Relaxed surfaces of LaSCl (R-3m)

Miller indices refer to the conventional cell with roughly a = 4.5 Å, c = 28.7 Å. A slab's termination, or an adsorbate's site, needn't be the most stable one. Unless it was free, the lattice is the bulk crystal's, which may come from another functional.

A (0001) slab (4 Cl, 4 La and 4 S atoms), relaxed in r2SCAN+rVV10:
12
Lattice="4.6503 0 0 -2.3251 4.0273 0 0 0 31.4799" pbc="T T F"
Cl 0 0 7.799
La 0 2.685 9.282
S 2.325 1.342 10.114
S 0 2.685 12.166
La 2.325 1.342 12.996
Cl 0 0 14.467
Cl 0 2.685 17.013
La 2.325 1.342 18.484
S 0 0 19.314
S 2.325 1.342 21.366
La 0 0 22.198
Cl 0 2.685 23.681
